Relaxed structures: P-421m BaSe3(100) on Pnma GeS(100)

1 cell of BaSe3(100) on 2 of GeS(100), with [001] along [001]; the film is strained by +4.3% and −1.4% in the plane and −0.4% along its normal. The learned potential PET-MAD placed the film on the substrate, for up to three pairs of terminations. DFT then relaxed up to 6 Å on each side of the interface, with the rest of the substrate held and the rest of the film rigid, and the same atoms of each slab alone.

The interface (7 Ba, 20 Ge, 20 S and 21 Se atoms), relaxed in r2SCAN+rVV10:
68
Lattice="0 4.4093 0 -7.2042 0 0 0 0 64.8" pbc="T T F"
Ge -4.503 2.646 6.814
Ge -0.901 2.646 6.814
S -6.301 4.247 7.125
S -2.699 4.247 7.125
S -4.499 2.056 9.156
S -0.897 2.056 9.156
Ge -6.3 0.457 9.457
Ge -2.698 0.457 9.457
Ge -4.503 3.83 12.179
Ge -0.9 3.83 12.179
S -6.304 2.235 12.475
S -2.702 2.235 12.475
S -4.503 0.03 14.544
S -0.9 0.03 14.544
Ge -6.304 1.626 14.84
Ge -2.702 1.626 14.84
Ge -4.503 2.784 17.438
Ge -0.9 2.784 17.438
S -6.304 4.379 17.734
S -2.702 4.379 17.734
S -4.503 2.174 19.804
S -0.9 2.174 19.804
Ge -6.304 0.579 20.099
Ge -2.702 0.579 20.099
Ge -4.503 3.83 22.698
Ge -0.9 3.83 22.698
S -6.304 2.235 22.993
S -2.702 2.235 22.993
S -4.503 0.03 25.063
S -0.9 0.03 25.063
Ge -6.304 1.626 25.358
Ge -2.702 1.626 25.358
Ge -0.914 2.754 28.027
Ge -4.494 2.73 28.066
S -2.708 4.329 28.296
S -6.302 4.335 28.395
S -4.508 2.13 30.434
S -0.898 2.135 30.381
Ge -2.7 0.529 30.749
Ge -6.308 0.567 30.704
Se -2.125 1.88 33.296
Se -3.542 0.515 34.628
Ba -0.073 4.135 34.8
Se -5.016 1.838 35.974
Se -1.447 2.011 36.888
Se -0.056 3.34 38.301
Ba -3.67 4.139 38.257
Se -5.856 2.008 39.671
Se -2.25 1.834 40.508
Se -3.684 0.551 41.909
Ba -0.054 4.144 41.908
Se -5.064 1.887 43.311
Se -1.465 2.062 44.149
Se -0.024 3.345 45.542
Ba -3.656 4.159 45.546
Se -5.856 2.008 46.949
Se -2.25 1.834 47.786
Se -3.684 0.551 49.187
Ba -0.054 4.144 49.186
Se -5.064 1.887 50.589
Se -1.465 2.062 51.427
Se -0.025 3.382 52.763
Ba -3.611 4.208 52.854
Se -5.817 2.065 54.168
Se -2.355 1.915 55.229
Ba -7.159 4.201 56.233
Se -3.839 0.639 56.649
Se -5.312 1.939 57.939

The strained slab of P-421m BaSe3(100) alone (7 Ba and 21 Se atoms), relaxed in r2SCAN+rVV10:
28
Lattice="0 4.4093 0 -7.2042 0 0 0 0 38.4" pbc="T T F"
Se -2.01 1.892 6.815
Se -3.481 0.584 8.102
Ba -0.159 4.155 8.508
Se -4.965 1.863 9.514
Se -1.5 2.011 10.57
Ba -3.708 4.149 11.882
Se -0.079 3.316 11.974
Se -5.852 1.992 13.318
Se -2.246 1.819 14.154
Se -3.681 0.535 15.555
Ba -0.051 4.129 15.554
Se -5.061 1.872 16.957
Se -1.462 2.047 17.796
Se -0.021 3.329 19.189
Ba -3.653 4.143 19.192
Se -5.852 1.992 20.596
Se -2.246 1.819 21.432
Se -3.681 0.535 22.833
Ba -0.051 4.129 22.832
Se -5.061 1.872 24.235
Se -1.462 2.047 25.074
Se -0.021 3.366 26.409
Ba -3.608 4.193 26.5
Se -5.814 2.05 27.814
Se -2.352 1.899 28.875
Ba -7.155 4.185 29.88
Se -3.835 0.623 30.295
Se -5.309 1.923 31.585
